Relaxed crystal structures

Ca5Zn3 (I4/mcm), relaxed in r2SCAN+rVV10:
{"group": "I4/mcm", "cell": {"a": 7.773, "c": 15.352}, "sites": [["Ca", "4c", 0, 0, 0], ["Ca", "16l", 0.172, 0.672, 0.1472], ["Zn", "4a", 0, 0, 0.25], ["Zn", "8h", 0.3859, 0.8859, 0]]}

Ca2CuZn (Pmma), relaxed in r2SCAN+rVV10:
{"group": "Pmma", "cell": {"a": 4.278, "b": 4.117, "c": 11.103}, "sites": [["Ca", "2e", 0.25, 0, 0.1366], ["Ca", "2f", 0.25, 0.5, 0.6516], ["Zn", "2e", 0.25, 0, 0.4347], ["Cu", "2f", 0.25, 0.5, 0.9443]]}

Ca3Zn2Ga2 (Immm), relaxed in r2SCAN+rVV10:
{"group": "Immm", "cell": {"a": 3.871, "b": 19.073, "c": 4.448}, "sites": [["Ca", "2c", 0.5, 0.5, 0], ["Ca", "4g", 0, 0.1889, 0], ["Ga", "4g", 0, 0.3642, 0], ["Zn", "4h", 0, 0.4346, 0.5]]}

Ca2ZnGa2 (Cmcm), relaxed in r2SCAN+rVV10:
{"group": "Cmcm", "cell": {"a": 3.804, "b": 26.947, "c": 4.42}, "sites": [["Ca", "4c", 0, 0.0719, 0.25], ["Ca", "4c", 0, 0.7934, 0.25], ["Ga", "4c", 0, 0.4752, 0.25], ["Zn", "4c", 0, 0.3818, 0.25], ["Ga", "4c", 0, 0.6678, 0.25]]}

Ca3Zn2Ga2 (C2/m), relaxed in r2SCAN+rVV10:
{"group": "C2/m", "cell": {"a": 5.808, "b": 19.442, "c": 5.801, "beta": 100.62}, "sites": [["Ca", "2a", 0, 0, 0], ["Ca", "2d", 0, 0.5, 0.5], ["Ca", "8j", 0.2187, 0.1889, 0.7666], ["Zn", "4g", 0, 0.435, 0], ["Zn", "4h", 0, 0.0645, 0.5], ["Ga", "8j", 0.1994, 0.3629, 0.7052]]}

Ca6Zn3Ga5 (Pmm2), relaxed in r2SCAN+rVV10:
{"group": "Pmm2", "cell": {"a": 3.844, "b": 4.436, "c": 19.238}, "sites": [["Ga", "1a", 0, 0, 0.0349], ["Zn", "1a", 0, 0, 0.1652], ["Ga", "1b", 0, 0.5, 0.2348], ["Ca", "1d", 0.5, 0.5, 0.1001], ["Ca", "1c", 0.5, 0, 0.2886], ["Ga", "1b", 0, 0.5, 0.9654], ["Zn", "1b", 0, 0.5, 0.835], ["Ga", "1a", 0, 0, 0.7655], ["Ca", "1c", 0.5, 0, 0.8999], ["Ca", "1d", 0.5, 0.5, 0.7114], ["Ca", "1b", 0, 0.5, 0.4115], ["Zn", "1c", 0.5, 0, 0.4646], ["Ga", "1d", 0.5, 0.5, 0.5384], ["Ca", "1a", 0, 0, 0.5894]]}

Ca5Zn3Ga3 (Amm2), relaxed in r2SCAN+rVV10:
{"group": "Amm2", "cell": {"a": 3.925, "b": 4.457, "c": 30.428}, "sites": [["Ca", "2b", 0.5, 0, 0], ["Ca", "2b", 0.5, 0, 0.3825], ["Ca", "2b", 0.5, 0, 0.6174], ["Ca", "2a", 0, 0, 0.1942], ["Ca", "2a", 0, 0, 0.8052], ["Zn", "2a", 0, 0, 0.459], ["Zn", "2a", 0, 0, 0.5408], ["Zn", "2b", 0.5, 0, 0.272], ["Ga", "2a", 0, 0, 0.0847], ["Ga", "2a", 0, 0, 0.9151], ["Ga", "2b", 0.5, 0, 0.7259]]}

Ca7Zn4Ga4 (Imm2), relaxed in r2SCAN+rVV10:
{"group": "Imm2", "cell": {"a": 4.003, "b": 4.406, "c": 41.925}, "sites": [["Ca", "2b", 0, 0.5, 0.5], ["Ca", "2a", 0, 0, 0.5843], ["Ca", "2a", 0, 0, 0.4152], ["Ca", "2a", 0, 0, 0.1407], ["Ca", "2b", 0, 0.5, 0.2219], ["Ca", "2b", 0, 0.5, 0.7788], ["Ca", "2a", 0, 0, 0.8588], ["Zn", "2b", 0, 0.5, 0.0295], ["Zn", "2b", 0, 0.5, 0.9702], ["Zn", "2a", 0, 0, 0.6651], ["Zn", "2b", 0, 0.5, 0.6976], ["Ga", "2a", 0, 0, 0.0615], ["Ga", "2a", 0, 0, 0.9386], ["Ga", "2b", 0, 0.5, 0.3], ["Ga", "2a", 0, 0, 0.3372]]}

Ca3Zn2Ga2 (Immm), relaxed in r2SCAN:
{"group": "Immm", "cell": {"a": 3.936, "b": 19.083, "c": 4.449}, "sites": [["Ca", "2c", 0.5, 0.5, 0], ["Ca", "4g", 0, 0.1883, 0], ["Ga", "4g", 0, 0.3642, 0], ["Zn", "4h", 0, 0.4345, 0.5]]}

Ca7Zn4Ga4 (Immm), relaxed in r2SCAN+rVV10:
{"group": "Immm", "cell": {"a": 4.011, "b": 4.377, "c": 42.104}, "sites": [["Ca", "2b", 0, 0.5, 0.5], ["Ca", "4i", 0, 0, 0.4152], ["Ca", "4i", 0, 0, 0.1417], ["Ca", "4j", 0, 0.5, 0.2217], ["Zn", "4j", 0, 0.5, 0.0297], ["Zn", "4i", 0, 0, 0.0609], ["Ga", "4j", 0, 0.5, 0.2998], ["Ga", "4i", 0, 0, 0.3367]]}

Ca7Zn4Ga4 (P-43m), relaxed in r2SCAN+rVV10:
{"group": "P-43m", "cell": {"a": 7.154}, "sites": [["Ca", "1b", 0.5, 0.5, 0.5], ["Ca", "3c", 0, 0.5, 0.5], ["Ca", "3d", 0.5, 0, 0], ["Zn", "4e", 0.1406, 0.1406, 0.1406], ["Ga", "4e", 0.7778, 0.7778, 0.7778]]}
